Relaxed crystal structures

Mg3Ni2 (P4/mbm), relaxed in r2SCAN:
{"group": "P4/mbm", "cell": {"a": 6.496, "c": 3.798}, "sites": [["Mg", "2a", 0, 0, 0], ["Mg", "4h", 0.1659, 0.6659, 0.5], ["Ni", "4g", 0.3744, 0.8744, 0]]}

Mg3Ni2 (P4132), relaxed in r2SCAN:
{"group": "P4_132", "cell": {"a": 6.738}, "sites": [["Mg", "12d", 0.125, 0.2, 0.45], ["Ni", "8c", 0.0664, 0.0664, 0.0664]]}

Mg3Co2 (P4/mbm), relaxed in r2SCAN:
{"group": "P4/mbm", "cell": {"a": 6.81, "c": 3.615}, "sites": [["Mg", "2a", 0, 0, 0], ["Mg", "4h", 0.1732, 0.6732, 0.5], ["Co", "4g", 0.3835, 0.8835, 0]]}

Mg3Ni2 (P-3m1), relaxed in r2SCAN:
{"group": "P-3m1", "cell": {"a": 4.295, "c": 5.23}, "sites": [["Mg", "1a", 0, 0, 0], ["Mg", "2d", "1/3", "2/3", 0.6476], ["Ni", "2d", "1/3", "2/3", 0.127]]}

Mg3Ni2 (P42/mnm), relaxed in r2SCAN:
{"group": "P4_2/mnm", "cell": {"a": 7.065, "c": 6.312}, "sites": [["Mg", "4f", 0.3561, 0.3561, 0], ["Mg", "4g", 0.2014, 0.7986, 0], ["Mg", "4d", 0, 0.5, 0.25], ["Ni", "8j", 0.1221, 0.1221, 0.1906]]}

Mg3Ni2 (Cmmm), relaxed in r2SCAN:
{"group": "Cmmm", "cell": {"a": 4.132, "b": 13.286, "c": 2.938}, "sites": [["Mg", "2a", 0, 0, 0], ["Mg", "4j", 0, 0.3565, 0.5], ["Ni", "4i", 0, 0.1942, 0]]}

Mg3Ni2 (P21/m), relaxed in r2SCAN:
{"group": "P2_1/m", "cell": {"a": 5.046, "b": 8.054, "c": 7.99, "beta": 97.24}, "sites": [["Mg", "2e", 0.0129, 0.25, 0.2088], ["Mg", "2e", 0.7014, 0.25, 0.5625], ["Mg", "4f", 0.192, 0.0516, 0.6761], ["Mg", "4f", 0.2782, 0.5633, 0.0842], ["Ni", "2e", 0.2223, 0.25, 0.9318], ["Ni", "2e", 0.5125, 0.25, 0.1809], ["Ni", "4f", 0.355, 0.073, 0.387]]}

Mg3Cu2 (P42/mnm), relaxed in r2SCAN:
{"group": "P4_2/mnm", "cell": {"a": 7.183, "c": 6.528}, "sites": [["Mg", "4f", 0.3563, 0.3563, 0], ["Mg", "4g", 0.2023, 0.7977, 0], ["Mg", "4d", 0, 0.5, 0.25], ["Cu", "8j", 0.1231, 0.1231, 0.1902]]}

Mg3Cu2 (P4/mbm), relaxed in r2SCAN:
{"group": "P4/mbm", "cell": {"a": 7.243, "c": 3.223}, "sites": [["Mg", "2a", 0, 0, 0], ["Mg", "4h", 0.1649, 0.6649, 0.5], ["Cu", "4g", 0.3733, 0.8733, 0]]}

Mg3Cu2 (P4132), relaxed in LDA:
{"group": "P4_132", "cell": {"a": 6.776}, "sites": [["Mg", "12d", 0.125, 0.2014, 0.4514], ["Cu", "8c", 0.068, 0.068, 0.068]]}

Mg3Cu2 (C2/m), relaxed in LDA:
{"group": "C2/m", "cell": {"a": 12.977, "b": 3.051, "c": 8.727, "beta": 110.25}, "sites": [["Mg", "4i", 0.1419, 0, 0.9932], ["Mg", "4i", 0.4148, 0, 0.326], ["Mg", "4i", 0.1422, 0, 0.4045], ["Cu", "4i", 0.5414, 0, 0.1469], ["Cu", "4i", 0.743, 0, 0.2519]]}

Mg3Cu2 (P4132), relaxed in r2SCAN:
{"group": "P4_132", "cell": {"a": 6.904}, "sites": [["Mg", "12d", 0.125, 0.2016, 0.4516], ["Cu", "8c", 0.0684, 0.0684, 0.0684]]}
